Relaxed crystal structures

LiVMoO6 (P21/m), relaxed in HSE06:
{"group": "P2_1/m", "cell": {"a": 9.386, "b": 3.62, "c": 6.717, "beta": 111.66}, "sites": [["Li", "2e", 0.7837, 0.25, 0.9741], ["V", "2e", 0.9501, 0.25, 0.6487], ["Mo", "2e", 0.577, 0.25, 0.3458], ["O", "2e", 0.7748, 0.25, 0.6656], ["O", "2e", 0.049, 0.25, 0.4352], ["O", "2e", 0.0748, 0.25, 0.8876], ["O", "2e", 0.4092, 0.25, 0.1335], ["O", "2e", 0.4341, 0.25, 0.5664], ["O", "2e", 0.7102, 0.25, 0.232]]}
